Relaxed structures from a DFT study of a vacancy of F next to interstitial H in CaF2 (Fm-3m)

They can include metastable forms, forms that only their symmetry keeps from distorting, and reference structures, such as a clean host or a free molecule. Many lattices were held, and may come from another functional. Learned potentials proposed many of the starting structures, and made any amorphous part.

A supercell with the defect (40 Ca, 79 F and 1 H atoms), relaxed in r2SCAN:
120
Lattice="-5.4386 8.1578 8.1578 -8.1578 8.1578 -5.4386 -8.1578 -5.4386 8.1578" pbc="T T T"
H -6.797 6.799 -4.078
F -6.8 4.077 -1.359
F -4.08 4.079 -1.36
F -9.519 6.798 -1.359
F -6.799 6.797 -1.372
F -9.518 9.518 -1.36
Ca -0.001 0 0.002
Ca -8.158 2.719 0
Ca -2.72 2.72 0
Ca -10.877 5.439 0
Ca -5.438 5.439 -0.002
Ca -8.159 8.158 -0.003
Ca -10.878 10.877 0.001
F -6.798 1.36 1.359
F -4.079 1.359 1.36
F -1.36 1.36 1.358
F -12.236 4.078 1.359
F -9.518 4.078 1.36
F -6.798 4.079 1.359
F -4.079 4.079 1.359
F -12.237 6.797 1.36
F -9.517 6.798 1.36
F -6.798 6.798 1.355
F -12.237 9.516 1.36
F -9.518 9.516 1.359
F -12.236 12.234 1.357
Ca -8.158 0 2.719
Ca -2.718 0 2.72
Ca -10.878 2.72 2.719
Ca -5.439 2.72 2.72
Ca -13.596 5.436 2.718
Ca -8.158 5.438 2.719
Ca -10.877 8.158 2.719
Ca -13.596 10.879 2.719
F -6.798 -1.36 4.079
F -4.079 -1.36 4.079
F -12.248 1.359 4.08
F -9.522 1.36 4.079
F -6.8 1.359 4.079
F -4.08 1.359 4.079
F -14.956 4.067 4.079
F -12.236 4.079 4.079
F -9.517 4.079 4.079
F -6.798 4.079 4.08
F -4.079 4.079 4.078
F -14.956 6.793 4.079
F -12.237 6.799 4.078
F -9.518 6.798 4.079
F -6.798 6.798 4.077
F -14.956 9.516 4.079
F -12.237 9.521 4.079
F -9.518 9.517 4.078
F -14.956 12.235 4.08
F -12.237 12.248 4.078
F -14.943 14.956 4.078
Ca -8.158 -2.719 5.437
Ca -10.88 0 5.438
Ca -5.438 0 5.439
Ca -13.598 2.718 5.437
Ca -8.159 2.719 5.439
Ca -16.316 5.437 5.439
Ca -10.876 5.439 5.439
Ca -5.438 5.438 5.441
Ca -13.596 8.158 5.438
Ca -8.158 8.158 5.437
Ca -16.316 10.876 5.439
Ca -10.878 10.88 5.437
Ca -13.596 13.595 5.437
F -6.798 -4.079 6.797
F -9.518 -1.36 6.798
F -6.799 -1.36 6.798
F -12.236 1.36 6.801
F -9.518 1.359 6.798
F -6.798 1.359 6.798
F -14.955 4.08 6.799
F -12.235 4.081 6.799
F -9.516 4.079 6.799
F -6.798 4.078 6.799
F -17.675 6.798 6.797
F -14.956 6.798 6.797
F -12.236 6.799 6.798
F -9.517 6.798 6.799
F -6.799 6.798 6.796
F -17.676 9.517 6.799
F -14.956 9.517 6.798
F -12.237 9.518 6.797
F -9.518 9.518 6.797
F -17.676 12.236 6.799
F -14.958 12.236 6.799
Ca -8.158 0 8.158
Ca -10.877 2.719 8.158
Ca -13.595 5.438 8.158
Ca -8.156 5.439 8.157
Ca -16.316 8.157 8.157
Ca -10.876 8.158 8.157
Ca -19.035 10.878 8.16
F -9.517 -1.36 9.518
F -12.237 1.359 9.52
F -9.517 1.359 9.518
F -14.956 4.078 9.517
F -12.236 4.079 9.519
F -9.517 4.079 9.518
F -17.674 6.797 9.515
F -14.954 6.798 9.517
F -12.234 6.799 9.517
F -9.511 6.799 9.517
F -20.394 9.515 9.53
F -17.674 9.516 9.518
F -14.956 9.518 9.518
Ca -10.877 0 10.878
Ca -13.597 2.719 10.877
Ca -16.316 5.438 10.876
Ca -10.876 5.438 10.877
Ca -19.036 8.162 10.876
F -12.237 1.36 12.242
F -14.956 4.079 12.236
F -12.237 4.079 12.237
F -17.673 6.797 12.235
F -14.956 6.799 12.237
F -14.956 4.079 14.955
